Relaxed structures: C2/m CuAl(001) on R-3m NaYS2(10-14)

4 cells of CuAl(001) on 3 of NaYS2(10-14), with [010] along [20-2-1]; the film is strained by −0.5% and −1.6% in the plane and +0.9% along its normal. The learned potential PET-MAD placed the film on the substrate, for up to three pairs of terminations. DFT then relaxed up to 6 Å on each side of the interface, with the rest of the substrate held and the rest of the film rigid, and the same atoms of each slab alone.

The interface (60 Al, 60 Cu, 21 Na, 42 S and 21 Y atoms), relaxed in r2SCAN+rVV10:
204
Lattice="0 7.9919 0 -11.8761 0 0 0 0 48" pbc="T T F"
S -9.894 6.346 6.697
S -5.935 6.346 6.697
S -1.977 6.346 6.697
Na -11.873 4.247 6.818
Na -7.914 4.247 6.818
Na -3.955 4.247 6.818
S -9.896 2.053 6.895
S -5.938 2.053 6.895
S -1.979 2.053 6.895
Y -11.874 0.126 6.981
Y -7.916 0.126 6.981
Y -3.957 0.126 6.981
S -7.917 0.292 9.621
S -3.959 0.292 9.621
S 0 0.292 9.621
Y -9.897 2.21 9.626
Y -5.938 2.21 9.626
Y -1.979 2.21 9.626
Na -9.898 6.169 9.614
Na -5.94 6.169 9.614
Na -1.981 6.169 9.614
S -7.918 4.085 9.716
S -3.96 4.085 9.716
S -0.001 4.085 9.716
S -9.897 2.248 12.387
S -5.938 2.248 12.387
S -1.979 2.248 12.387
Na -7.917 0.148 12.457
Na -3.959 0.148 12.457
Na 0 0.148 12.457
Y -7.917 4.144 12.457
Y -3.959 4.144 12.457
Y 0 4.144 12.457
S -9.897 6.041 12.528
S -5.938 6.041 12.528
S -1.979 6.041 12.528
S -7.917 4.208 15.199
S -3.959 4.208 15.199
S 0 4.208 15.199
S -7.917 0.01 15.34
S -3.959 0.01 15.34
S 0 0.01 15.34
Na -9.897 2.109 15.27
Na -5.938 2.109 15.27
Na -1.979 2.109 15.27
Y -9.897 6.105 15.27
Y -5.938 6.105 15.27
Y -1.979 6.105 15.27
S -9.897 6.169 18.011
S -5.938 6.169 18.011
S -1.979 6.169 18.011
Y -7.917 0.074 18.082
Y -3.959 0.074 18.082
Y 0 0.074 18.082
Na -7.917 4.07 18.082
Na -3.959 4.07 18.082
Na 0 4.07 18.082
S -9.897 1.971 18.153
S -5.938 1.971 18.153
S -1.979 1.971 18.153
S -11.875 0.128 20.752
S -7.887 0.103 20.837
S -3.943 0.142 20.837
S -11.844 3.904 20.785
Na -1.998 6.033 20.821
Y -9.865 1.985 20.88
Y -1.995 2.045 20.878
Na -9.838 5.976 20.88
Y -5.911 2.026 20.967
Na -5.933 5.997 20.972
S -7.901 3.862 21.142
S -3.962 3.93 21.087
Y -0.005 4.069 23.402
Na -11.82 7.904 23.379
S -10.008 1.894 23.624
S -1.876 2.206 23.633
S -1.848 6.039 23.618
Na -8.065 7.723 23.718
Na -3.725 0.111 23.781
S -5.803 2.023 23.782
Y -8.002 3.702 23.941
Y -3.804 4.198 23.884
S -9.889 5.672 23.854
S -5.944 5.846 23.907
Cu -0.91 6.775 25.745
Cu -10.954 1.069 25.827
Cu -0.877 2.855 25.844
Cu -6.697 0.961 25.861
Cu -10.917 4.974 25.907
Cu -5.117 6.823 25.925
Cu -5.11 2.824 25.97
Cu -6.674 4.939 26.017
Al -1.106 0.816 27.111
Al -8.896 0.928 27.075
Al -3.021 2.869 27.1
Al -8.889 4.938 27.148
Al -3.026 6.862 27.1
Al -1.07 4.862 27.184
Al -7.07 2.917 27.254
Al -7.055 6.981 27.258
Al -10.814 2.957 27.441
Al -10.842 6.97 27.387
Al -4.903 0.841 27.53
Al -4.861 4.846 27.57
Cu -2.823 0.882 28.803
Cu -1.185 2.871 28.77
Cu -2.812 4.884 28.827
Cu -8.806 6.92 28.829
Cu -1.193 6.882 28.794
Cu -7.176 0.91 28.927
Cu -8.78 2.906 28.856
Cu -7.134 4.915 28.882
Al -9.513 0.905 30.107
Cu -4.981 0.9 30.142
Al -0.516 0.889 30.108
Cu -10.943 2.897 30.106
Al -3.527 2.891 30.057
Al -9.489 4.905 30.094
Al -0.513 4.883 30.121
Cu -10.945 6.888 30.103
Al -3.531 6.893 30.066
Al -6.406 2.903 30.173
Cu -4.977 4.897 30.163
Al -6.412 6.897 30.171
Cu -2.804 0.907 31.415
Cu -8.742 2.905 31.415
Cu -2.804 4.903 31.415
Cu -8.742 6.901 31.415
Cu -7.126 0.891 31.492
Cu -1.188 2.889 31.492
Cu -7.126 4.887 31.492
Cu -1.188 6.885 31.492
Al -5.042 0.915 32.733
Al -10.98 2.913 32.733
Al -5.042 4.911 32.733
Al -10.98 6.909 32.733
Al -8.991 0.902 32.959
Al -3.053 2.9 32.959
Al -8.991 4.898 32.959
Al -3.053 6.896 32.959
Al -1.065 0.884 33.191
Al -7.003 2.882 33.191
Al -1.065 4.88 33.191
Al -7.003 6.878 33.191
Cu -10.854 0.909 34.426
Cu -4.916 2.907 34.426
Cu -10.854 4.905 34.426
Cu -4.916 6.903 34.426
Cu -3.299 0.895 34.507
Cu -9.237 2.893 34.507
Cu -3.299 4.891 34.507
Cu -9.237 6.889 34.507
Al -8.485 0.901 35.813
Al -5.61 0.901 35.767
Cu -1.109 0.9 35.79
Al -11.548 2.899 35.767
Cu -7.047 2.898 35.79
Al -2.547 2.899 35.813
Al -8.485 4.897 35.813
Al -5.61 4.897 35.767
Cu -1.109 4.896 35.79
Al -11.548 6.895 35.767
Cu -7.047 6.894 35.79
Al -2.547 6.895 35.813
Cu -10.799 0.901 37.076
Cu -3.261 0.901 37.116
Cu -9.199 2.899 37.116
Cu -4.861 2.899 37.076
Cu -10.799 4.897 37.076
Cu -3.261 4.897 37.116
Cu -9.199 6.895 37.116
Cu -4.861 6.895 37.076
Al -1.163 0.9 38.336
Al -7.101 2.898 38.336
Al -1.163 4.896 38.336
Al -7.101 6.894 38.336
Al -5.131 0.901 38.588
Al -11.069 2.899 38.588
Al -5.131 4.897 38.588
Al -11.069 6.894 38.588
Al -9.067 0.899 38.834
Al -3.129 2.897 38.834
Al -9.067 4.895 38.834
Al -3.129 6.893 38.834
Cu -6.963 0.901 40.117
Cu -1.025 2.899 40.117
Cu -6.963 4.897 40.117
Cu -1.025 6.895 40.117
Cu -11.357 0.901 40.177
Cu -5.419 2.899 40.177
Cu -11.357 4.897 40.177
Cu -5.419 6.895 40.177
Al -1.838 0.902 41.222
Al -7.776 2.9 41.222
Al -1.838 4.898 41.222
Al -7.776 6.896 41.222
Cu -9.163 0.903 41.334
Cu -3.225 2.901 41.334
Cu -9.163 4.899 41.334
Cu -3.225 6.897 41.334
Al -4.633 0.902 41.358
Al -10.571 2.9 41.358
Al -4.633 4.898 41.358
Al -10.571 6.896 41.358

The strained slab of C2/m CuAl(001) alone (60 Al and 60 Cu atoms), relaxed in r2SCAN+rVV10:
120
Lattice="0 7.9919 0 -11.8761 0 0 0 0 28.8" pbc="T T F"
Cu -6.655 0.882 6.706
Cu -0.717 2.88 6.706
Cu -6.655 4.878 6.706
Cu -0.717 6.876 6.706
Cu -11.013 0.882 6.76
Cu -5.075 2.88 6.76
Cu -11.013 4.878 6.76
Cu -5.075 6.876 6.76
Al -8.891 0.882 7.852
Al -1.165 0.882 7.912
Al -7.103 2.88 7.912
Al -2.953 2.88 7.852
Al -8.891 4.878 7.852
Al -1.165 4.878 7.912
Al -7.103 6.876 7.912
Al -2.953 6.876 7.852
Al -4.823 0.882 8.257
Al -10.761 2.88 8.257
Al -4.823 4.878 8.257
Al -10.761 6.876 8.257
Cu -7.094 0.882 9.594
Cu -2.796 0.883 9.602
Cu -8.734 2.881 9.602
Cu -1.156 2.88 9.594
Cu -7.094 4.878 9.594
Cu -2.796 4.879 9.602
Cu -8.734 6.877 9.602
Cu -1.156 6.875 9.594
Al -9.452 0.885 10.832
Al -3.514 2.883 10.832
Al -9.452 4.881 10.832
Al -3.514 6.879 10.832
Cu -4.958 0.882 10.891
Al -0.459 0.88 10.888
Cu -10.896 2.88 10.891
Al -6.397 2.878 10.888
Cu -4.958 4.878 10.891
Al -0.459 4.876 10.888
Cu -10.896 6.876 10.891
Al -6.397 6.874 10.888
Cu -7.096 0.875 12.24
Cu -2.773 0.891 12.162
Cu -8.711 2.889 12.162
Cu -1.158 2.873 12.24
Cu -7.096 4.871 12.24
Cu -2.773 4.887 12.162
Cu -8.711 6.885 12.162
Cu -1.158 6.869 12.24
Al -5.011 0.898 13.48
Al -10.949 2.896 13.48
Al -5.011 4.894 13.48
Al -10.949 6.892 13.48
Al -8.96 0.886 13.707
Al -3.022 2.884 13.707
Al -8.96 4.882 13.707
Al -3.022 6.88 13.707
Al -1.035 0.868 13.938
Al -6.973 2.866 13.938
Al -1.035 4.864 13.938
Al -6.973 6.862 13.938
Cu -10.823 0.893 15.173
Cu -4.885 2.891 15.173
Cu -10.823 4.889 15.173
Cu -4.885 6.887 15.173
Cu -3.268 0.878 15.255
Cu -9.206 2.876 15.255
Cu -3.268 4.874 15.255
Cu -9.206 6.872 15.255
Al -5.58 0.885 16.515
Cu -1.078 0.883 16.537
Al -11.518 2.883 16.515
Cu -7.016 2.881 16.537
Al -5.58 4.881 16.515
Cu -1.078 4.879 16.537
Al -11.518 6.878 16.515
Cu -7.016 6.877 16.537
Al -8.454 0.885 16.56
Al -2.516 2.883 16.56
Al -8.454 4.881 16.56
Al -2.516 6.879 16.56
Cu -10.769 0.884 17.824
Cu -4.831 2.882 17.824
Cu -10.769 4.88 17.824
Cu -4.831 6.878 17.824
Cu -3.23 0.884 17.864
Cu -9.168 2.882 17.864
Cu -3.23 4.88 17.864
Cu -9.168 6.878 17.864
Al -1.132 0.884 19.083
Al -7.071 2.882 19.083
Al -1.132 4.88 19.083
Al -7.071 6.878 19.083
Al -5.1 0.884 19.335
Al -11.038 2.882 19.335
Al -5.1 4.88 19.335
Al -11.038 6.878 19.335
Al -9.037 0.883 19.581
Al -3.099 2.881 19.581
Al -9.037 4.879 19.581
Al -3.099 6.877 19.581
Cu -11.327 0.884 20.924
Cu -6.932 0.884 20.865
Cu -5.389 2.882 20.924
Cu -0.994 2.882 20.865
Cu -11.327 4.88 20.924
Cu -6.932 4.88 20.865
Cu -5.389 6.878 20.924
Cu -0.994 6.878 20.865
Al -1.808 0.886 21.97
Al -7.746 2.884 21.97
Al -1.808 4.881 21.97
Al -7.746 6.88 21.97
Cu -9.132 0.887 22.082
Al -4.602 0.886 22.106
Al -10.54 2.884 22.106
Cu -3.194 2.885 22.082
Cu -9.132 4.883 22.082
Al -4.602 4.882 22.106
Al -10.54 6.88 22.106
Cu -3.194 6.881 22.082

The interface (60 Al, 60 Cu, 21 Na, 42 S and 21 Y atoms), relaxed in r2SCAN+rVV10:
204
Lattice="0 7.9919 0 -11.8761 0 0 0 0 50.4" pbc="T T F"
S -9.894 6.346 7.683
S -5.935 6.346 7.683
S -1.977 6.346 7.683
Na -11.873 4.247 7.805
Na -7.914 4.247 7.805
Na -3.955 4.247 7.805
S -9.896 2.053 7.882
S -5.938 2.053 7.882
S -1.979 2.053 7.882
Y -11.874 0.126 7.967
Y -7.916 0.126 7.967
Y -3.957 0.126 7.967
S -7.917 0.292 10.608
S -3.959 0.292 10.608
S 0 0.292 10.608
Y -9.897 2.21 10.613
Y -5.938 2.21 10.613
Y -1.979 2.21 10.613
Na -9.898 6.169 10.601
Na -5.94 6.169 10.601
Na -1.981 6.169 10.601
S -7.918 4.085 10.703
S -3.96 4.085 10.703
S -0.001 4.085 10.703
Na -7.917 0.148 13.444
Na -3.959 0.148 13.444
Na 0 0.148 13.444
S -9.897 2.248 13.373
S -5.938 2.248 13.373
S -1.979 2.248 13.373
Y -7.917 4.144 13.444
Y -3.959 4.144 13.444
Y 0 4.144 13.444
S -9.897 6.041 13.515
S -5.938 6.041 13.515
S -1.979 6.041 13.515
S -7.917 4.208 16.186
S -3.959 4.208 16.186
S 0 4.208 16.186
S -7.917 0.01 16.327
S -3.959 0.01 16.327
S 0 0.01 16.327
Na -9.897 2.109 16.256
Na -5.938 2.109 16.256
Na -1.979 2.109 16.256
Y -9.897 6.105 16.256
Y -5.938 6.105 16.256
Y -1.979 6.105 16.256
S -9.897 6.169 18.998
S -5.938 6.169 18.998
S -1.979 6.169 18.998
Y -7.917 0.074 19.069
Y -3.959 0.074 19.069
Y 0 0.074 19.069
S -9.897 1.971 19.139
S -5.938 1.971 19.139
S -1.979 1.971 19.139
Na -7.917 4.07 19.069
Na -3.959 4.07 19.069
Na 0 4.07 19.069
S -11.864 0.131 21.807
S -7.917 0.135 21.794
S -3.943 0.136 21.782
Na -5.945 6.009 21.838
Y -9.881 2.035 21.887
Y -5.94 2.042 21.878
Y -1.964 2.028 21.884
Na -9.879 6.006 21.875
Na -1.96 6.01 21.868
S -11.864 3.905 21.984
S -7.921 3.914 22.036
S -3.934 3.911 21.956
Na -3.949 7.922 24.526
S -5.923 2.044 24.578
S -5.939 5.886 24.621
Na -11.858 7.917 24.606
Na -7.888 7.924 24.636
S -9.836 2.044 24.673
S -1.994 2.059 24.684
Y -11.856 3.992 24.75
Y -4.001 4.032 24.688
Y -7.836 3.998 24.832
S -9.841 5.861 24.752
S -1.972 5.871 24.77
Cu -5.887 1.945 27.005
Cu -5.887 5.873 27.007
Al -10.413 1.927 27.078
Al -1.403 1.93 27.128
Al -10.395 5.922 27.078
Al -1.417 5.92 27.124
Cu -11.825 3.923 27.486
Cu -11.823 7.926 27.481
Al -4.492 7.91 27.509
Al -4.488 3.907 27.616
Al -7.107 7.908 27.787
Al -7.124 3.912 27.868
Cu -9.642 7.916 28.408
Cu -3.633 1.901 28.506
Cu -9.649 3.914 28.457
Cu -3.64 5.924 28.508
Cu -2.111 7.914 28.511
Cu -8.127 1.905 28.553
Cu -2.101 3.915 28.563
Cu -8.126 5.921 28.559
Al -5.937 1.925 29.686
Al -5.938 5.902 29.68
Al -0.081 3.91 29.93
Al -0.083 7.912 29.921
Al -10.018 1.904 30.004
Al -10.018 5.924 30
Al -3.944 7.913 30.119
Al -3.913 3.91 30.157
Al -1.989 1.913 30.337
Al -1.988 5.914 30.329
Al -8.011 3.914 30.384
Al -8.012 7.907 30.362
Cu -11.805 1.913 31.582
Cu -4.29 1.911 31.604
Cu -10.192 3.914 31.626
Cu -5.878 3.913 31.557
Cu -11.806 5.914 31.574
Cu -4.288 5.917 31.592
Cu -10.192 7.909 31.636
Cu -5.89 7.909 31.552
Al -9.458 1.915 32.931
Al -6.584 1.915 32.886
Cu -2.082 1.914 32.908
Cu -8.02 3.912 32.908
Al -3.52 3.913 32.931
Al -0.646 3.913 32.886
Al -9.458 5.911 32.931
Al -6.584 5.911 32.886
Cu -2.082 5.91 32.908
Cu -8.02 7.908 32.908
Al -3.52 7.909 32.931
Al -0.646 7.909 32.886
Cu -11.77 1.922 34.191
Cu -5.831 3.92 34.191
Cu -11.77 5.918 34.191
Cu -5.831 7.916 34.191
Cu -4.216 1.906 34.269
Cu -10.154 3.904 34.269
Cu -4.216 5.902 34.269
Cu -10.154 7.899 34.269
Al -2.131 1.929 35.509
Al -8.069 3.927 35.509
Al -2.131 5.925 35.509
Al -8.069 7.923 35.509
Al -6.081 1.916 35.735
Al -0.142 3.914 35.735
Al -6.081 5.912 35.735
Al -0.142 7.91 35.735
Al -10.031 1.899 35.967
Al -4.093 3.897 35.967
Al -10.031 5.895 35.967
Al -4.093 7.893 35.967
Cu -7.943 1.923 37.202
Cu -2.005 3.921 37.202
Cu -7.943 5.919 37.202
Cu -2.005 7.917 37.202
Cu -0.388 1.909 37.284
Cu -6.326 3.907 37.284
Cu -0.388 5.905 37.284
Cu -6.326 7.903 37.284
Cu -10.078 1.915 38.548
Al -2.712 1.919 38.535
Al -8.65 3.916 38.535
Cu -4.14 3.913 38.548
Cu -10.078 5.911 38.548
Al -2.712 5.915 38.535
Al -8.65 7.912 38.535
Cu -4.14 7.909 38.548
Al -5.568 1.914 38.59
Al -11.506 3.912 38.59
Al -5.568 5.91 38.59
Al -11.506 7.908 38.59
Cu -7.914 1.916 39.826
Cu -0.366 1.915 39.837
Cu -6.304 3.913 39.837
Cu -1.976 3.914 39.826
Cu -7.914 5.912 39.826
Cu -0.366 5.911 39.837
Cu -6.304 7.909 39.837
Cu -1.976 7.91 39.826
Al -10.186 1.916 41.151
Al -4.248 3.914 41.151
Al -10.186 5.912 41.151
Al -4.248 7.91 41.151
Al -2.067 1.917 41.476
Al -8.005 3.915 41.476
Al -2.067 5.913 41.476
Al -8.005 7.911 41.476
Al -6.152 1.915 41.582
Al -0.213 3.913 41.582
Al -6.152 5.911 41.582
Al -0.213 7.909 41.582
Cu -8.373 1.915 42.747
Cu -4.054 1.915 42.69
Cu -9.992 3.913 42.69
Cu -2.435 3.913 42.747
Cu -8.373 5.911 42.747
Cu -4.054 5.911 42.69
Cu -9.992 7.909 42.69
Cu -2.435 7.909 42.747

The strained slab of C2/m CuAl(001) alone (60 Al and 60 Cu atoms), relaxed in r2SCAN+rVV10:
120
Lattice="0 7.9919 0 -11.8761 0 0 0 0 28.8" pbc="T T F"
Al -10.419 1.914 6.699
Cu -5.879 1.914 6.729
Cu -11.817 3.912 6.729
Al -4.481 3.913 6.7
Al -10.419 5.91 6.7
Cu -5.879 5.91 6.73
Cu -11.817 7.908 6.729
Al -4.481 7.908 6.7
Al -1.314 1.914 6.85
Al -7.252 3.912 6.851
Al -1.314 5.91 6.85
Al -7.252 7.908 6.85
Cu -3.692 1.914 7.837
Cu -9.63 3.912 7.836
Cu -3.693 5.91 7.838
Cu -9.63 7.908 7.837
Cu -8.073 1.914 7.921
Cu -2.135 3.912 7.92
Cu -8.073 5.91 7.92
Cu -2.135 7.908 7.921
Al -5.98 1.915 9.207
Al -0.043 3.913 9.207
Al -5.981 5.91 9.208
Al -0.042 7.908 9.207
Al -9.925 1.914 9.444
Al -3.986 3.912 9.445
Al -9.924 5.91 9.445
Al -3.987 7.909 9.445
Al -2.015 1.914 9.702
Al -7.954 3.912 9.702
Al -2.015 5.91 9.702
Al -7.954 7.908 9.702
Cu -11.801 1.914 10.922
Cu -5.863 3.912 10.922
Cu -11.8 5.91 10.922
Cu -5.863 7.908 10.922
Cu -4.246 1.915 10.979
Cu -10.184 3.913 10.979
Cu -4.246 5.911 10.979
Cu -10.184 7.909 10.979
Al -6.561 1.915 12.246
Al -0.623 3.913 12.246
Al -6.561 5.91 12.246
Al -0.623 7.909 12.246
Al -9.436 1.915 12.291
Cu -2.059 1.913 12.268
Cu -7.998 3.911 12.268
Al -3.498 3.913 12.291
Al -9.436 5.91 12.291
Cu -2.059 5.909 12.268
Cu -7.998 7.907 12.268
Al -3.498 7.909 12.291
Cu -11.747 1.921 13.551
Cu -4.193 1.905 13.629
Cu -10.131 3.903 13.629
Cu -5.809 3.919 13.551
Cu -11.747 5.917 13.551
Cu -4.193 5.901 13.629
Cu -10.131 7.899 13.629
Cu -5.809 7.915 13.551
Al -2.109 1.928 14.869
Al -8.047 3.926 14.869
Al -2.109 5.924 14.869
Al -8.047 7.922 14.869
Al -6.058 1.916 15.096
Al -0.12 3.914 15.096
Al -6.058 5.912 15.096
Al -0.12 7.91 15.096
Al -10.008 1.898 15.327
Al -4.07 3.896 15.327
Al -10.008 5.894 15.327
Al -4.07 7.892 15.327
Cu -7.921 1.923 16.562
Cu -0.366 1.908 16.644
Cu -6.304 3.906 16.644
Cu -1.983 3.921 16.562
Cu -7.921 5.919 16.562
Cu -0.366 5.904 16.644
Cu -6.304 7.902 16.644
Cu -1.983 7.917 16.562
Cu -10.056 1.914 17.908
Al -5.546 1.913 17.95
Al -2.69 1.918 17.895
Al -11.484 3.911 17.95
Al -8.628 3.916 17.895
Cu -4.118 3.912 17.908
Cu -10.056 5.91 17.908
Al -5.546 5.909 17.95
Al -2.69 5.914 17.895
Al -11.484 7.907 17.95
Al -8.628 7.912 17.895
Cu -4.118 7.908 17.908
Cu -7.892 1.915 19.186
Cu -0.344 1.915 19.197
Cu -6.282 3.913 19.197
Cu -1.954 3.913 19.186
Cu -7.892 5.912 19.186
Cu -0.344 5.911 19.197
Cu -6.282 7.909 19.197
Cu -1.954 7.909 19.186
Al -10.164 1.915 20.511
Al -4.226 3.913 20.511
Al -10.164 5.911 20.511
Al -4.226 7.909 20.511
Al -2.044 1.916 20.836
Al -7.982 3.914 20.836
Al -2.044 5.912 20.836
Al -7.982 7.91 20.836
Al -6.129 1.915 20.942
Al -0.191 3.913 20.942
Al -6.129 5.911 20.942
Al -0.191 7.909 20.942
Cu -8.351 1.914 22.107
Cu -4.032 1.915 22.05
Cu -9.97 3.913 22.05
Cu -2.413 3.913 22.107
Cu -8.351 5.91 22.107
Cu -4.032 5.91 22.05
Cu -9.97 7.909 22.05
Cu -2.413 7.908 22.107

The interface (60 Al, 60 Cu, 21 Na, 42 S and 21 Y atoms), relaxed in r2SCAN+rVV10:
204
Lattice="0 7.9919 0 -11.8761 0 0 0 0 48" pbc="T T F"
S -9.894 6.346 6.702
S -5.935 6.346 6.702
S -1.977 6.346 6.702
Na -11.873 4.247 6.823
Na -7.914 4.247 6.823
Na -3.955 4.247 6.823
S -9.896 2.053 6.901
S -5.938 2.053 6.901
S -1.979 2.053 6.901
Y -11.874 0.126 6.986
Y -7.916 0.126 6.986
Y -3.957 0.126 6.986
S -7.917 0.292 9.626
S -3.959 0.292 9.626
S 0 0.292 9.626
Y -9.897 2.21 9.631
Y -5.938 2.21 9.631
Y -1.979 2.21 9.631
Na -9.898 6.169 9.62
Na -5.94 6.169 9.62
Na -1.981 6.169 9.62
S -7.918 4.085 9.721
S -3.96 4.085 9.721
S -0.001 4.085 9.721
S -9.897 2.248 12.392
S -5.938 2.248 12.392
S -1.979 2.248 12.392
Na -7.917 0.148 12.463
Na -3.959 0.148 12.463
Na 0 0.148 12.463
Y -7.917 4.144 12.463
Y -3.959 4.144 12.463
Y 0 4.144 12.463
S -9.897 6.041 12.533
S -5.938 6.041 12.533
S -1.979 6.041 12.533
S -7.917 4.208 15.204
S -3.959 4.208 15.204
S 0 4.208 15.204
S -7.917 0.01 15.346
S -3.959 0.01 15.346
S 0 0.01 15.346
Na -9.897 2.109 15.275
Na -5.938 2.109 15.275
Na -1.979 2.109 15.275
Y -9.897 6.105 15.275
Y -5.938 6.105 15.275
Y -1.979 6.105 15.275
S -9.897 6.169 18.016
S -5.938 6.169 18.016
S -1.979 6.169 18.016
Y -7.917 0.074 18.087
Y -3.959 0.074 18.087
Y 0 0.074 18.087
Na -7.917 4.07 18.087
Na -3.959 4.07 18.087
Na 0 4.07 18.087
S -9.897 1.971 18.158
S -5.938 1.971 18.158
S -1.979 1.971 18.158
S -7.928 0.148 20.757
S -3.938 0.122 20.839
S 0.001 0.157 20.849
S -7.912 3.926 20.779
Na -9.93 6.051 20.846
Y -5.915 2.017 20.868
Y -9.925 2.061 20.889
Na -5.894 6 20.881
Y -1.969 2.04 20.97
Na -1.987 6.018 20.968
S -3.943 3.896 21.125
S -0.026 3.947 21.11
Y -7.933 4.088 23.402
Na -7.865 7.935 23.375
S -6.033 1.96 23.568
S -9.831 2.238 23.653
S -9.8 6.061 23.672
Na -4.142 7.813 23.717
Na -11.683 0.119 23.784
S -1.92 2.036 23.815
S -5.956 5.73 23.841
Y -4.085 3.788 23.919
Y -11.746 4.21 23.913
S -2.037 5.889 23.942
Cu -8.721 2.878 25.834
Cu -8.742 6.836 25.769
Cu -7.166 0.959 25.877
Cu -2.667 0.962 25.918
Cu -7.073 4.949 25.905
Cu -1.267 2.892 26.019
Cu -2.631 4.944 26.037
Cu -1.259 6.888 25.965
Al -9.414 0.859 27.014
Al -9.399 4.87 27.045
Cu -4.951 0.947 27.136
Al -6.437 2.943 27.091
Al -6.435 6.97 27.074
Al -3.568 6.956 27.149
Al -0.39 0.868 27.164
Cu -10.875 2.881 27.157
Al -3.565 2.949 27.167
Cu -4.933 4.94 27.19
Al -0.374 4.866 27.225
Cu -10.88 6.872 27.175
Cu -2.762 0.932 28.436
Cu -8.727 2.887 28.437
Cu -8.714 6.891 28.397
Cu -7.073 0.935 28.507
Cu -1.144 2.877 28.519
Cu -7.071 4.933 28.489
Cu -2.774 4.931 28.496
Cu -1.157 6.885 28.49
Al -4.995 0.899 29.72
Al -10.948 2.908 29.734
Al -10.95 6.893 29.732
Al -5.009 4.908 29.752
Al -8.984 0.896 29.924
Al -8.97 4.909 29.934
Al -3.03 2.916 29.967
Al -3.026 6.927 29.969
Al -1.007 0.904 30.189
Al -6.955 2.908 30.174
Al -1.008 4.898 30.209
Al -6.96 6.922 30.17
Cu -10.82 0.902 31.432
Cu -4.882 2.9 31.432
Cu -10.82 4.898 31.432
Cu -4.882 6.896 31.432
Cu -3.265 0.916 31.513
Cu -9.203 2.914 31.513
Cu -3.265 4.912 31.513
Cu -9.203 6.91 31.513
Al -8.451 0.91 32.819
Al -5.577 0.91 32.774
Cu -1.075 0.911 32.796
Al -11.515 2.908 32.774
Cu -7.013 2.909 32.796
Al -2.513 2.908 32.819
Al -8.451 4.906 32.819
Al -5.577 4.906 32.774
Cu -1.075 4.907 32.796
Al -11.515 6.904 32.774
Cu -7.013 6.905 32.796
Al -2.513 6.904 32.819
Cu -10.762 0.904 34.079
Cu -4.824 2.902 34.079
Cu -10.762 4.9 34.079
Cu -4.824 6.898 34.079
Cu -3.209 0.92 34.157
Cu -9.147 2.918 34.157
Cu -3.209 4.916 34.157
Cu -9.147 6.914 34.157
Al -1.124 0.896 35.397
Al -7.062 2.894 35.397
Al -1.124 4.892 35.397
Al -7.062 6.89 35.397
Al -5.074 0.909 35.623
Al -11.011 2.907 35.623
Al -5.074 4.905 35.623
Al -11.011 6.903 35.623
Al -9.024 0.927 35.855
Al -3.086 2.925 35.855
Al -9.024 4.923 35.855
Al -3.086 6.92 35.855
Cu -11.267 0.909 37.13
Cu -6.936 0.905 37.087
Cu -5.329 2.907 37.13
Cu -0.997 2.903 37.087
Cu -11.267 4.905 37.13
Cu -6.936 4.901 37.087
Cu -5.329 6.903 37.13
Cu -0.997 6.899 37.087
Cu -9.089 0.909 38.391
Al -1.708 0.907 38.429
Al -7.646 2.905 38.429
Cu -3.151 2.907 38.391
Cu -9.089 4.905 38.391
Al -1.708 4.902 38.429
Al -7.646 6.9 38.429
Cu -3.151 6.903 38.391
Al -4.586 0.908 38.466
Al -10.524 2.906 38.466
Al -4.586 4.904 38.466
Al -10.524 6.902 38.466
Cu -6.916 0.907 39.739
Cu -0.978 2.905 39.739
Cu -6.916 4.903 39.739
Cu -0.978 6.901 39.739
Cu -11.251 0.909 39.773
Cu -5.313 2.907 39.773
Cu -11.251 4.905 39.773
Cu -5.313 6.903 39.773
Al -9.082 0.91 40.964
Al -3.144 2.908 40.964
Al -9.082 4.906 40.964
Al -3.144 6.904 40.964
Al -5.043 0.909 41.383
Al -1.273 0.908 41.379
Al -10.981 2.908 41.383
Al -7.211 2.906 41.379
Al -5.043 4.905 41.383
Al -1.273 4.904 41.379
Al -10.981 6.903 41.383
Al -7.211 6.902 41.379
